Relaxed point defects in SrAl2S4 (Cccm)

Each is one defect in a periodic cell, named by the atoms that it adds and removes. Nearby atoms may have rearranged, and its site needn't be the most stable one. Unless it was free, the lattice is the bulk crystal's, which may come from another functional.

One S vacancy (Al16S31Sr8, charge +2), loosely relaxed in r2SCAN:
55
Lattice="11.8732 0 0 5.9366 -10.5557 0 5.9366 0 -10.5834" pbc="T T T"
S 13.44 -7.935 -8.878
S 19.343 -7.87 -8.879
S 10.376 -2.737 -8.888
S 16.357 -2.656 -8.856
Sr 11.889 -10.479 -7.901
Sr 8.801 -5.221 -7.853
Sr 17.698 -10.51 -7.826
Sr 14.861 -5.336 -7.829
S 10.396 -7.86 -7.034
S 16.323 -7.902 -6.972
S 7.4 -2.58 -6.981
S 13.333 -2.593 -7.041
S 13.255 -9.582 -5.284
S 19.192 -9.583 -5.307
Al 8.909 -8.006 -5.339
Al 14.846 -8.006 -5.251
Al 11.861 -7.77 -5.323
Al 17.798 -7.771 -5.265
S 7.505 -6.194 -5.293
S 13.442 -6.194 -5.296
S 10.276 -4.288 -5.299
S 16.213 -4.288 -5.291
Al 5.925 -2.708 -5.275
Al 11.862 -2.708 -5.316
Al 8.869 -2.486 -5.265
Al 14.806 -2.486 -5.326
S 4.517 -0.902 -5.32
S 10.453 -0.902 -5.272
S 10.384 -7.905 -3.618
S 16.33 -7.863 -3.555
S 13.336 -2.582 -3.61
S 7.395 -2.594 -3.55
Sr 11.761 -10.509 -2.764
Sr 8.925 -5.339 -2.762
Sr 17.827 -10.481 -2.69
Sr 14.74 -5.22 -2.735
S 7.505 -7.938 -1.711
S 13.411 -7.872 -1.71
S 4.446 -2.738 -1.696
S 10.428 -2.665 -1.739
S 10.627 -9.62 -0.004
S 16.435 -9.492 -0.004
Al 8.985 -8.056 -0.003
Al 14.854 -7.93 -0.002
Al 6.059 -7.789 -0.003
Al 11.937 -7.739 -0.004
S 10.309 -6.193 -0.001
S 4.528 -6.083 0
S 7.522 -4.399 -0.004
S 13.466 -4.311 -0.004
Al 5.382 -3.823 0
Al 9.182 -3.002 -0.007
Al 11.938 -2.701 -0.003
Al 2.948 -2.467 -0.002
S 1.392 -0.876 -0.002

One S vacancy (Al16S31Sr8, charge -2), relaxed in r2SCAN:
55
Lattice="11.8732 0 0 5.9366 -10.5557 0 5.9366 0 -10.5834" pbc="T T T"
Al 17.747 -2.77 -10.559
S 13.479 -4.123 -10.483
Al 14.676 -1.961 -10.089
S 10.395 -2.64 -8.989
S 13.373 -7.917 -8.89
S 19.306 -7.942 -8.902
S 16.532 -2.828 -8.705
Sr 12.164 -0.217 -8.232
Sr 8.924 -5.213 -7.969
Sr 14.847 -5.242 -8.024
Sr 5.868 -0.087 -7.979
S 16.338 -7.958 -7.042
S 10.388 -7.908 -6.995
S 13.356 -2.74 -6.962
S 7.468 -2.635 -6.978
S 13.252 -9.643 -5.317
S 19.235 -9.631 -5.324
Al 14.855 -8.065 -5.35
Al 8.912 -8.007 -5.275
Al 17.813 -7.855 -5.346
Al 11.869 -7.837 -5.29
S 13.459 -6.257 -5.313
S 7.495 -6.232 -5.292
S 16.238 -4.375 -5.281
Al 5.937 -2.774 -5.322
Al 11.854 -2.779 -5.289
Al 14.821 -2.592 -5.252
Al 8.911 -2.504 -5.265
S 4.515 -0.982 -5.309
S 10.515 -0.947 -5.334
S 10.258 -4.345 -5.229
S 16.328 -7.97 -3.631
S 10.399 -7.912 -3.582
S 13.304 -2.692 -3.575
S 7.39 -2.604 -3.592
Sr 14.829 -5.321 -2.656
Sr 5.819 -0.122 -2.605
Sr 11.854 -0.062 -2.621
Sr 8.849 -5.056 -2.43
S 4.297 -2.753 -1.864
S 13.383 -8.019 -1.715
S 7.452 -7.871 -1.724
S 10.242 -2.418 -1.52
Al 6.042 -2.392 -0.24
S 13.411 -4.379 -0.051
Al 2.976 -2.595 -0.073
S 10.484 -9.63 -0.017
S 16.481 -9.591 -0.015
Al 14.864 -8.051 -0.004
Al 8.916 -8.019 -0.011
Al 5.974 -7.769 -0.018
Al 11.892 -7.843 -0.026
S 4.349 -6.224 -0.017
S 10.331 -6.233 -0.013
S 1.395 -0.984 -0.006

One Al vacancy (Al15S32Sr8, charge -2, atomic moments summing to 0.6 μB), loosely relaxed in r2SCAN:
55
Lattice="11.8732 0 0 5.9366 -10.5557 0 5.9366 0 -10.5834" pbc="T T T"
S 16.423 -9.625 -10.575
Al 20.893 -8.085 -10.572
Al 17.842 -7.839 -10.579
S 16.277 -6.231 -10.582
Al 11.846 -2.802 -10.58
Al 8.894 -2.573 -10.581
S 7.354 -0.951 -10.581
S 13.165 -0.961 -10.58
S 10.224 -6.237 -10.544
S 19.299 -7.97 -8.872
S 13.448 -7.876 -8.861
S 10.37 -2.669 -8.872
S 16.316 -2.621 -8.87
Sr 11.819 -10.389 -8.138
Sr 8.923 -5.344 -8.042
Sr 14.832 -5.303 -7.996
Sr 17.807 -10.538 -7.947
S 10.381 -7.896 -6.992
S 16.359 -7.903 -6.988
S 7.43 -2.624 -7.017
S 13.346 -2.626 -6.974
S 13.271 -9.604 -5.342
S 19.207 -9.61 -5.258
Al 8.921 -8.026 -5.271
Al 14.859 -8.02 -5.308
Al 11.888 -7.796 -5.319
Al 17.824 -7.802 -5.27
S 7.533 -6.216 -5.286
S 13.47 -6.211 -5.295
S 10.301 -4.323 -5.285
S 16.24 -4.322 -5.294
Al 5.941 -2.721 -5.33
Al 11.878 -2.724 -5.252
Al 8.898 -2.529 -5.307
Al 14.835 -2.53 -5.273
S 4.538 -0.928 -5.31
S 10.476 -0.93 -5.273
S 10.43 -7.908 -3.596
S 16.323 -7.9 -3.59
S 7.407 -2.624 -3.607
S 13.365 -2.631 -3.564
Sr 11.868 -10.535 -2.632
Sr 8.891 -5.318 -2.587
Sr 17.768 -10.399 -2.458
Sr 14.879 -5.353 -2.521
S 7.564 -7.944 -1.779
S 13.373 -7.966 -1.696
S 4.436 -2.675 -1.706
S 10.384 -2.631 -1.72
S 16.186 -9.894 -0.015
Al 8.867 -8.028 -0.011
S 7.562 -4.299 -0.003
S 13.388 -4.329 0.001
Al 11.84 -2.717 -0.002
Al 8.92 -2.424 -0.006

One interstitial S atom (Al16S33Sr8, charge -2), loosely relaxed in r2SCAN:
57
Lattice="11.8732 0 0 5.9366 -10.5557 0 5.9366 0 -10.5834" pbc="T T T"
S 22.522 -9.448 -10.417
S 13.102 -1.119 -10.407
Al 11.863 -7.272 -10.197
Al 11.882 -3.304 -10.183
S 19.256 -8.039 -8.92
S 16.359 -2.53 -8.918
S 13.536 -8.118 -8.78
S 11.882 -5.268 -8.81
S 10.206 -2.435 -8.771
Sr 9.052 -5.277 -8.074
Sr 14.699 -5.277 -8.071
Sr 17.732 -10.546 -7.945
Sr 6.013 -0.011 -7.947
S 10.381 -8.021 -6.977
S 16.346 -7.879 -6.999
S 7.404 -2.668 -6.995
S 13.37 -2.526 -6.972
S 13.29 -9.651 -5.259
Al 8.903 -8.052 -5.294
Al 14.842 -8.028 -5.32
Al 11.857 -7.886 -5.27
Al 17.806 -7.77 -5.297
S 13.403 -6.26 -5.297
S 7.553 -6.219 -5.35
S 10.345 -4.291 -5.302
S 16.196 -4.334 -5.343
Al 5.942 -2.782 -5.293
Al 11.893 -2.667 -5.268
Al 8.907 -2.522 -5.316
Al 14.847 -2.5 -5.29
S 10.46 -0.9 -5.252
S 19.168 -9.6 -5.237
S 4.581 -0.951 -5.235
S 10.36 -7.99 -3.575
S 16.31 -7.853 -3.609
S 7.437 -2.709 -3.606
S 13.388 -2.565 -3.571
Sr 9.035 -5.308 -2.727
Sr 14.725 -5.249 -2.718
Sr 17.832 -10.31 -2.511
Sr 5.915 -0.261 -2.505
S 13.293 -8.237 -1.776
S 10.458 -2.34 -1.778
S 7.286 -7.61 -1.531
S 4.589 -2.951 -1.525
S 3.958 -6.297 -0.301
S 7.917 -4.271 -0.309
S 10.393 -9.7 -0.063
Al 14.77 -8.212 -0.069
Al 11.862 -7.976 -0.055
Al 11.884 -2.591 -0.052
Al 8.977 -2.356 -0.071
S 1.477 -0.864 -0.059
Al 8.882 -8.034 -0.016
S 10.39 -6.308 -0.039
S 13.358 -4.256 -0.041
Al 2.993 -2.526 -0.008

One interstitial S atom (Al16S33Sr8, charge -3, atomic moments summing to 0.3 μB), loosely relaxed in r2SCAN:
57
Lattice="11.8732 0 0 5.9366 -10.5557 0 5.9366 0 -10.5834" pbc="T T T"
Al 14.811 -8.035 -10.57
Al 8.935 -2.523 -10.577
S 22.468 -9.546 -10.453
S 13.159 -1.02 -10.455
Al 11.808 -7.295 -10.09
Al 11.931 -3.269 -10.099
S 19.26 -8.04 -8.933
S 16.361 -2.52 -8.933
S 11.875 -5.272 -8.827
S 13.587 -8.141 -8.73
S 10.164 -2.414 -8.738
Sr 9.088 -5.32 -8.125
Sr 14.661 -5.243 -8.117
Sr 6.021 -0.001 -7.977
Sr 11.797 0 -7.979
S 10.37 -8.056 -6.967
S 16.371 -7.875 -6.992
S 7.385 -2.683 -7.002
S 13.378 -2.502 -6.966
S 13.296 -9.654 -5.256
Al 8.906 -8.076 -5.273
Al 14.847 -8.025 -5.333
Al 11.854 -7.895 -5.273
Al 17.814 -7.777 -5.28
S 13.4 -6.266 -5.309
S 7.565 -6.233 -5.337
S 10.349 -4.291 -5.306
S 16.179 -4.325 -5.332
Al 5.935 -2.786 -5.294
Al 11.895 -2.66 -5.269
Al 8.902 -2.534 -5.337
Al 14.843 -2.479 -5.274
S 10.45 -0.904 -5.262
S 19.161 -9.617 -5.215
S 4.592 -0.942 -5.235
S 10.37 -7.988 -3.561
S 16.302 -7.85 -3.608
S 7.438 -2.714 -3.616
S 13.381 -2.557 -3.559
Sr 9.033 -5.321 -2.717
Sr 14.721 -5.231 -2.721
Sr 17.806 -10.309 -2.489
Sr 5.939 -0.253 -2.495
S 13.27 -8.199 -1.797
S 10.476 -2.374 -1.801
S 7.257 -7.623 -1.472
S 4.62 -2.935 -1.479
S 3.939 -6.312 -0.357
S 7.929 -4.245 -0.354
S 10.395 -9.695 -0.075
Al 14.772 -8.232 -0.097
Al 11.86 -7.967 -0.061
Al 11.889 -2.595 -0.062
Al 8.981 -2.331 -0.098
S 1.476 -0.864 -0.078
S 10.384 -6.305 -0.035
S 13.366 -4.255 -0.038

One interstitial Sr atom (Al16S32Sr9, charge +1, atomic moments summing to 0.3 μB), relaxed in r2SCAN:
57
Lattice="11.8732 0 0 5.9366 -10.5557 0 5.9366 0 -10.5834" pbc="T T T"
Al 20.774 -8.063 -10.569
Al 14.849 -2.492 -10.57
S 10.289 -6.233 -10.527
S 13.463 -4.324 -10.526
S 19.262 -8.008 -8.897
S 13.359 -7.868 -8.911
S 10.388 -2.695 -8.91
S 16.358 -2.547 -8.897
Sr 11.872 -10.517 -7.948
Sr 8.269 -5.276 -7.945
Sr 11.874 -5.284 -7.943
Sr 15.481 -5.281 -7.95
Sr 11.876 -0.041 -7.947
S 16.362 -8.012 -6.999
S 10.39 -7.867 -6.985
S 13.358 -2.693 -6.986
S 7.392 -2.543 -6.998
S 13.463 -6.235 -5.367
S 10.285 -4.321 -5.365
S 13.251 -9.632 -5.297
S 19.24 -9.63 -5.291
Al 14.848 -8.067 -5.329
Al 8.908 -8.003 -5.264
Al 17.804 -7.865 -5.262
Al 11.873 -7.832 -5.259
Al 5.944 -2.691 -5.264
Al 11.875 -2.724 -5.259
Al 14.84 -2.554 -5.264
Al 8.9 -2.489 -5.325
S 4.508 -0.926 -5.293
S 10.497 -0.924 -5.299
S 7.468 -6.235 -5.209
S 16.279 -4.321 -5.211
S 16.29 -7.952 -3.593
S 10.396 -7.9 -3.57
S 13.35 -2.667 -3.57
S 7.453 -2.61 -3.592
Sr 14.844 -5.314 -2.655
Sr 8.904 -5.248 -2.655
Sr 5.921 -0.005 -2.653
Sr 11.891 -0.004 -2.655
S 7.417 -7.902 -1.744
S 13.395 -7.949 -1.721
S 4.461 -2.664 -1.743
S 10.357 -2.612 -1.72
Al 11.882 -7.862 -0.05
Al 5.94 -7.833 -0.054
S 10.338 -6.237 -0.101
S 13.41 -4.322 -0.101
Al 5.936 -2.724 -0.053
S 10.452 -9.631 -0.021
S 16.434 -9.63 -0.012
Al 8.905 -8.007 -0.049
Al 11.867 -2.695 -0.049
Al 2.972 -2.552 -0.049
S 1.426 -0.928 -0.018
S 7.315 -0.926 -0.009

One interstitial Al atom (Al17S32Sr8, charge +3), relaxed in r2SCAN:
57
Lattice="11.8732 0 0 5.9366 -10.5557 0 5.9366 0 -10.5834" pbc="T T T"
Al 14.841 -7.839 -10.566
Al 8.909 -2.712 -10.563
S 22.359 -9.693 -10.541
Al 20.696 -8.188 -10.526
Al 17.778 -7.777 -10.502
S 16.259 -6.107 -10.55
S 19.363 -4.444 -10.55
Al 17.843 -2.776 -10.5
Al 14.924 -2.369 -10.531
S 13.264 -0.86 -10.544
S 16.314 -9.519 -10.398
S 7.434 -1.034 -10.39
Al 11.878 -5.275 -9.577
S 13.058 -7.237 -8.965
S 10.689 -3.309 -8.967
S 19.294 -7.934 -8.813
S 16.321 -2.622 -8.814
Sr 17.897 -10.523 -7.822
Sr 5.847 -0.039 -7.817
Sr 8.52 -5.32 -7.724
Sr 15.235 -5.24 -7.718
S 10.337 -7.849 -7
S 13.418 -2.717 -7.001
S 16.352 -7.953 -6.943
S 7.396 -2.61 -6.944
S 10.263 -4.339 -5.352
S 13.222 -9.603 -5.328
Al 14.842 -8.071 -5.261
Al 11.863 -7.763 -5.329
S 13.488 -6.225 -5.347
Al 11.886 -2.799 -5.333
Al 8.907 -2.493 -5.265
S 10.526 -0.96 -5.335
S 19.232 -9.636 -5.238
Al 8.906 -8.018 -5.245
Al 17.783 -7.869 -5.183
Al 5.968 -2.696 -5.181
Al 14.843 -2.549 -5.241
S 4.516 -0.932 -5.235
S 7.451 -6.248 -5.143
S 16.3 -4.318 -5.135
S 10.427 -7.861 -3.581
S 13.313 -2.704 -3.582
S 16.278 -8.012 -3.512
S 7.474 -2.552 -3.513
Sr 9.058 -5.246 -2.756
Sr 11.818 -10.434 -2.686
Sr 14.688 -5.313 -2.748
Sr 11.929 -0.127 -2.686
S 7.509 -8.044 -1.726
S 4.363 -2.51 -1.728
S 13.326 -7.936 -1.632
S 10.427 -2.623 -1.634
S 7.514 -4.273 -0.255
Al 5.897 -7.952 -0.24
S 4.359 -6.277 -0.246
Al 5.975 -2.597 -0.244

One interstitial Al atom (Al17S32Sr8, charge +2, atomic moments summing to 0.4 μB), relaxed in r2SCAN:
57
Lattice="11.8732 0 0 5.9366 -10.5557 0 5.9366 0 -10.5834" pbc="T T T"
S 22.353 -9.652 -10.579
S 16.247 -6.165 -10.568
S 19.375 -4.391 -10.571
Al 8.896 -2.609 -10.582
S 13.268 -0.906 -10.579
S 16.393 -9.573 -10.498
Al 20.745 -8.099 -10.514
Al 17.809 -7.784 -10.539
Al 17.812 -2.772 -10.537
Al 14.875 -2.46 -10.515
S 7.355 -0.983 -10.493
Al 11.876 -5.282 -9.099
S 13.237 -7.602 -8.94
S 10.509 -2.952 -8.939
S 19.293 -7.924 -8.823
S 16.325 -2.631 -8.823
Sr 11.833 -10.546 -7.875
Sr 11.913 -0.013 -7.877
Sr 8.603 -5.286 -7.784
Sr 15.148 -5.272 -7.782
S 16.343 -7.961 -6.966
S 10.367 -7.859 -7.01
S 13.388 -2.699 -7.01
S 7.407 -2.598 -6.966
S 13.239 -9.6 -5.315
S 19.229 -9.638 -5.274
Al 14.849 -8.052 -5.267
Al 8.913 -8.026 -5.273
Al 11.875 -7.765 -5.321
S 13.49 -6.215 -5.319
S 10.26 -4.345 -5.321
Al 11.874 -2.795 -5.325
Al 8.9 -2.508 -5.268
Al 14.836 -2.534 -5.27
S 10.51 -0.96 -5.318
S 4.52 -0.923 -5.273
Al 17.796 -7.863 -5.231
S 7.471 -6.246 -5.2
S 16.278 -4.314 -5.197
Al 5.953 -2.698 -5.23
S 10.421 -7.878 -3.594
S 13.322 -2.684 -3.594
S 16.306 -7.972 -3.54
S 7.442 -2.591 -3.539
Sr 11.848 -10.468 -2.681
Sr 8.981 -5.279 -2.709
Sr 14.766 -5.279 -2.707
Sr 11.901 -0.091 -2.682
S 7.495 -8.003 -1.757
S 4.381 -2.556 -1.756
S 13.381 -7.896 -1.646
S 10.371 -2.665 -1.646
Al 5.956 -7.93 -0.17
Al 5.918 -2.629 -0.169
S 4.431 -6.228 -0.071
S 7.443 -4.33 -0.072
Al 8.916 -7.945 0

S in place of one Sr atom (Al16S33Sr7, charge +2, atomic moments summing to 1.3 μB), loosely relaxed in r2SCAN:
56
Lattice="11.8732 0 0 5.9366 -10.5557 0 5.9366 0 -10.5834" pbc="T T T"
S 16.399 -9.689 -10.57
Al 17.778 -7.851 -10.577
S 10.267 -6.31 -10.556
S 16.154 -6.292 -10.57
Al 14.817 -2.545 -10.564
S 13.219 -0.978 -10.564
S 13.434 -4.376 -10.53
S 19.339 -4.287 -10.546
Al 11.846 -2.792 -10.524
Al 17.787 -2.654 -10.535
Al 8.891 -2.507 -10.533
S 19.242 -7.934 -8.884
S 16.29 -2.629 -8.854
S 13.313 -8.116 -8.834
S 10.36 -2.658 -8.832
Sr 8.838 -5.271 -7.93
Sr 14.95 -5.17 -7.904
Sr 11.908 -0.028 -7.916
S 13.443 -9.981 -7.847
S 10.288 -7.858 -7.112
S 16.391 -7.828 -7.074
S 7.422 -2.586 -6.993
S 13.368 -2.637 -6.962
S 13.281 -9.541 -5.801
Al 11.751 -7.672 -5.475
Al 14.915 -7.909 -5.421
S 19.188 -9.611 -5.296
Al 8.894 -8.029 -5.344
Al 17.807 -7.803 -5.296
S 13.432 -6.212 -5.335
S 10.285 -4.354 -5.264
Al 11.863 -2.768 -5.279
Al 5.939 -2.715 -5.312
Al 8.892 -2.543 -5.296
S 10.47 -0.954 -5.304
S 7.497 -6.215 -5.241
S 16.239 -4.321 -5.246
Al 14.824 -2.53 -5.243
S 4.515 -0.93 -5.212
S 10.442 -7.979 -3.679
S 16.253 -7.954 -3.64
S 13.326 -2.669 -3.551
S 7.41 -2.594 -3.585
Sr 11.819 -0.05 -2.707
Sr 8.88 -5.278 -2.637
Sr 14.825 -5.308 -2.607
Sr 5.858 -0.077 -2.556
S 13.295 -7.955 -1.727
S 7.349 -7.945 -1.659
S 4.432 -2.703 -1.663
S 10.376 -2.679 -1.667
S 16.287 -9.74 -0.121
Al 8.909 -8.126 -0.079
Al 5.781 -8 -0.05
S 1.393 -0.884 -0.054
Al 14.765 -8.09 -0.004

S in place of one Sr atom (Al16S33Sr7, charge +4, atomic moments summing to 1.3 μB), loosely relaxed in r2SCAN:
56
Lattice="11.8732 0 0 5.9366 -10.5557 0 5.9366 0 -10.5834" pbc="T T T"
S 16.416 -9.59 -10.575
Al 20.754 -8.036 -10.582
Al 11.909 -7.837 -10.555
Al 17.824 -7.794 -10.574
S 10.298 -6.26 -10.569
S 13.269 -0.957 -10.534
S 13.387 -7.952 -8.873
S 19.316 -7.906 -8.871
S 10.366 -2.651 -8.907
S 16.331 -2.506 -8.929
Sr 14.849 -5.246 -8.125
Sr 8.725 -5.131 -8.042
Sr 11.821 -0.021 -8.011
S 16.386 -7.863 -7.147
S 13.324 -2.673 -7.133
S 7.419 -2.497 -7.024
S 10.582 -8.418 -6.842
S 11.66 -10.253 -6.599
Al 14.93 -7.888 -5.506
Al 14.749 -2.629 -5.471
Al 17.83 -7.866 -5.395
S 7.617 -6.331 -5.375
S 13.45 -6.198 -5.361
S 10.311 -4.379 -5.376
S 16.25 -4.289 -5.381
Al 11.863 -2.756 -5.377
S 10.479 -0.953 -5.367
S 19.179 -9.722 -5.328
Al 6.072 -2.865 -5.315
Al 8.926 -2.549 -5.333
S 13.183 -9.665 -5.196
S 4.642 -0.87 -5.196
Al 8.851 -8.186 -5.098
Al 11.882 -7.662 -4.998
S 16.265 -7.955 -3.726
S 13.409 -2.611 -3.697
S 7.456 -2.656 -3.596
S 10.356 -7.963 -3.453
Sr 11.787 -0.008 -2.764
Sr 8.896 -5.244 -2.665
Sr 14.888 -5.272 -2.648
Sr 5.985 -0.054 -2.399
S 4.484 -2.63 -1.752
S 10.396 -2.604 -1.77
S 7.394 -7.928 -1.726
S 13.362 -7.929 -1.732
S 1.418 -0.918 -0.212
S 16.421 -9.618 -0.105
S 10.314 -6.201 -0.074
S 7.524 -4.341 -0.072
S 13.437 -4.282 -0.103
Al 11.851 -2.689 -0.054
Al 8.918 -2.528 -0.062
Al 8.898 -8.003 -0.028
Al 5.936 -2.77 0.001
Al 3.006 -2.52 -0.044

S in place of one Sr atom (Al16S33Sr7, charge -2), loosely relaxed in r2SCAN:
56
Lattice="11.8732 0 0 5.9366 -10.5557 0 5.9366 0 -10.5834" pbc="T T T"
Al 14.805 -8.005 -10.557
S 10.325 -6.177 -10.558
S 16.215 -6.218 -10.581
Al 11.864 -7.828 -10.54
S 13.554 -4.173 -10.506
Al 17.874 -2.662 -10.491
Al 14.888 -2.304 -10.544
S 13.345 -7.903 -8.869
S 19.284 -7.879 -8.9
S 10.424 -2.585 -8.905
S 16.209 -1.444 -8.932
S 16.7 -3.5 -8.742
Sr 17.825 -10.529 -7.941
Sr 14.653 -5.395 -7.863
Sr 8.891 -5.227 -7.927
S 16.305 -7.924 -6.953
S 10.366 -7.811 -7.004
S 7.51 -2.663 -6.968
S 13.401 -2.638 -6.968
S 19.211 -9.568 -5.298
Al 8.919 -7.961 -5.316
Al 11.858 -7.872 -5.332
Al 17.801 -7.777 -5.27
S 7.493 -6.18 -5.253
Al 5.98 -2.71 -5.324
Al 11.919 -2.748 -5.268
Al 8.931 -2.534 -5.271
S 10.529 -0.946 -5.271
S 13.276 -9.627 -5.23
Al 14.828 -8.056 -5.222
S 13.432 -6.245 -5.232
S 10.344 -4.334 -5.239
S 16.265 -4.337 -5.246
Al 14.89 -2.525 -5.246
S 4.562 -0.949 -5.249
S 10.376 -7.908 -3.593
S 16.344 -7.895 -3.553
S 7.451 -2.628 -3.569
S 13.381 -2.649 -3.562
Sr 11.838 -10.53 -2.699
Sr 17.853 -10.544 -2.622
Sr 14.881 -5.256 -2.635
Sr 8.931 -5.228 -2.594
S 7.41 -7.867 -1.692
S 13.326 -7.832 -1.722
S 4.517 -2.653 -1.742
S 10.439 -2.608 -1.63
S 16.361 -9.548 -0.147
S 13.543 -4.293 -0.066
Al 3.016 -2.481 -0.059
S 1.471 -0.901 -0.067
S 7.252 -0.821 -0.101
S 10.465 -9.587 -0.002
Al 14.829 -7.957 -0.04
Al 11.859 -7.787 -0.014
Al 5.961 -2.68 -0.023

S in place of one Sr atom (Al16S33Sr7, charge -4), loosely relaxed in r2SCAN:
56
Lattice="11.8732 0 0 5.9366 -10.5557 0 5.9366 0 -10.5834" pbc="T T T"
Al 14.838 -7.981 -10.577
Al 17.832 -7.766 -10.575
S 16.432 -9.572 -10.526
S 13.259 -1.003 -10.532
S 19.313 -7.931 -8.899
S 13.383 -7.805 -8.922
S 16.304 -2.757 -8.934
S 10.386 -2.647 -8.904
Sr 8.896 -5.272 -7.975
Sr 14.841 -5.274 -7.863
Sr 11.877 -0.007 -7.899
S 10.35 -7.646 -7.133
S 7.48 -2.865 -7.144
S 16.349 -7.93 -6.978
S 13.342 -2.614 -6.975
S 5.891 0 -6.973
Al 11.947 -8.648 -5.708
Al 5.855 -1.907 -5.693
S 13.387 -6.459 -5.473
S 16.305 -4.077 -5.484
S 19.202 -9.545 -5.358
Al 9.009 -7.984 -5.417
Al 8.804 -2.556 -5.415
Al 17.87 -7.731 -5.337
S 7.568 -6.181 -5.312
S 10.239 -4.362 -5.315
Al 11.817 -2.821 -5.336
S 10.492 -1 -5.348
Al 14.931 -7.997 -5.17
Al 14.755 -2.549 -5.161
S 13.751 -9.702 -4.576
S 4.046 -0.851 -4.529
S 10.521 -8.063 -3.786
S 7.274 -2.47 -3.801
S 16.511 -7.683 -3.564
S 13.171 -2.887 -3.562
Sr 14.847 -5.283 -2.79
Sr 8.947 -5.316 -2.748
Sr 11.889 -0.006 -2.721
Sr 5.944 0 -2.523
S 7.473 -7.938 -1.731
S 13.339 -7.823 -1.691
S 4.481 -2.754 -1.695
S 10.349 -2.637 -1.744
S 16.407 -9.604 -0.164
S 1.416 -0.966 -0.16
S 4.386 -6.218 -0.058
S 10.314 -6.193 -0.051
S 7.511 -4.385 -0.072
S 13.429 -4.351 -0.063
Al 14.865 -8.012 -0.043
Al 5.955 -7.856 -0.002
Al 5.928 -2.814 -0.002
Al 11.862 -2.708 -0.009
Al 2.957 -2.561 -0.045
Al 8.917 -2.595 -0.01

S in place of one Sr atom (Al16S33Sr7, charge +3, atomic moments summing to 0.6 μB), loosely relaxed in r2SCAN:
56
Lattice="11.8732 0 0 5.9366 -10.5557 0 5.9366 0 -10.5834" pbc="T T T"
S 16.416 -9.585 -10.569
S 10.306 -6.243 -10.562
Al 11.869 -7.87 -10.545
S 13.265 -0.962 -10.546
S 10.345 -2.637 -8.96
S 13.362 -7.91 -8.859
S 19.322 -7.905 -8.899
S 16.34 -2.545 -8.932
Sr 14.833 -5.251 -8.148
Sr 8.73 -5.123 -8.098
Sr 11.823 -0.034 -8.031
S 16.388 -7.874 -7.143
S 13.321 -2.677 -7.14
S 7.427 -2.491 -7.023
S 10.587 -8.411 -6.833
S 11.672 -10.248 -6.612
Al 14.936 -7.886 -5.499
Al 14.751 -2.647 -5.479
Al 17.833 -7.875 -5.391
S 7.619 -6.334 -5.385
S 10.313 -4.383 -5.392
S 16.26 -4.298 -5.393
Al 11.869 -2.76 -5.378
S 19.178 -9.729 -5.309
S 13.456 -6.197 -5.346
Al 6.077 -2.865 -5.318
Al 8.935 -2.55 -5.334
S 10.491 -0.956 -5.346
S 13.185 -9.66 -5.191
S 4.649 -0.874 -5.204
Al 8.849 -8.187 -5.098
Al 11.886 -7.663 -4.984
S 16.271 -7.962 -3.722
S 13.419 -2.627 -3.706
S 7.465 -2.662 -3.599
S 10.349 -7.961 -3.449
Sr 11.82 -0.027 -2.665
Sr 14.899 -5.268 -2.614
Sr 8.907 -5.244 -2.643
Sr 5.977 -0.05 -2.386
S 13.346 -7.911 -1.754
S 4.49 -2.638 -1.793
S 10.401 -2.62 -1.769
S 7.385 -7.936 -1.709
S 16.381 -9.638 -0.069
S 10.298 -6.207 -0.061
S 7.525 -4.335 -0.078
S 13.427 -4.279 -0.106
Al 11.884 -2.645 -0.056
Al 2.968 -2.474 -0.115
Al 8.929 -2.521 -0.063
S 1.424 -0.874 -0.098
Al 8.877 -8.013 -0.004
Al 14.835 -8.035 -0.036
Al 11.884 -7.784 -0.004
Al 5.927 -2.776 -0.033

S in place of one Sr atom (Al16S33Sr7, charge +1, atomic moments summing to 0.6 μB), relaxed in r2SCAN:
56
Lattice="11.8732 0 0 5.9366 -10.5557 0 5.9366 0 -10.5834" pbc="T T T"
S 16.401 -9.68 -10.575
S 10.261 -6.314 -10.567
S 16.167 -6.284 -10.58
Al 14.825 -2.55 -10.557
Al 8.889 -2.499 -10.566
S 13.219 -0.989 -10.566
S 13.441 -4.383 -10.53
S 19.338 -4.287 -10.543
Al 11.847 -2.806 -10.541
Al 17.806 -2.63 -10.524
S 19.246 -7.944 -8.905
S 10.36 -2.662 -8.855
S 16.297 -2.64 -8.851
S 13.311 -8.091 -8.832
Sr 8.843 -5.262 -7.94
Sr 14.943 -5.179 -7.908
Sr 11.882 -0.033 -7.921
S 13.308 -9.98 -7.842
S 10.283 -7.84 -7.1
S 16.389 -7.829 -7.068
S 7.427 -2.599 -6.993
S 13.364 -2.639 -6.964
S 13.279 -9.524 -5.771
Al 11.756 -7.699 -5.465
Al 14.909 -7.921 -5.413
S 19.181 -9.607 -5.298
Al 8.887 -8.019 -5.342
Al 17.808 -7.799 -5.292
S 13.429 -6.215 -5.336
S 10.29 -4.358 -5.269
S 16.241 -4.326 -5.259
Al 11.867 -2.77 -5.276
Al 5.94 -2.713 -5.315
Al 8.894 -2.553 -5.3
S 10.474 -0.959 -5.289
S 7.497 -6.208 -5.243
Al 14.831 -2.535 -5.249
S 4.52 -0.933 -5.228
S 10.426 -7.972 -3.671
S 16.263 -7.951 -3.637
S 13.334 -2.666 -3.556
S 7.413 -2.597 -3.586
Sr 11.847 -0.051 -2.674
Sr 8.899 -5.275 -2.639
Sr 14.828 -5.303 -2.614
Sr 5.848 -0.08 -2.569
S 13.295 -7.954 -1.747
S 4.444 -2.713 -1.681
S 10.385 -2.676 -1.659
S 7.352 -7.933 -1.635
S 16.289 -9.742 -0.095
Al 8.907 -8.115 -0.042
Al 14.77 -8.103 -0.031
Al 5.785 -8.003 -0.011
Al 11.846 -7.846 -0.014
S 1.418 -0.879 -0.047
